Relaxed crystal structures

Sr3Nb5O15 (C2/m), relaxed in r2SCAN:
{"group": "C2/m", "cell": {"a": 16.85, "b": 5.62, "c": 6.889, "beta": 105.85}, "sites": [["Sr", "2c", 0, 0, 0.5], ["Sr", "4i", 0.202, 0, 0.2971], ["Nb", "2a", 0, 0, 0], ["Nb", "4i", 0.199, 0, 0.8038], ["Nb", "4i", 0.4027, 0, 0.6081], ["O", "2d", 0, 0.5, 0.5], ["O", "4e", 0.25, 0.25, 0], ["O", "4i", 0.0991, 0, 0.8965], ["O", "4i", 0.2973, 0, 0.6895], ["O", "8j", 0.0532, 0.2369, 0.2095], ["O", "8j", 0.1516, 0.2444, 0.592]]}
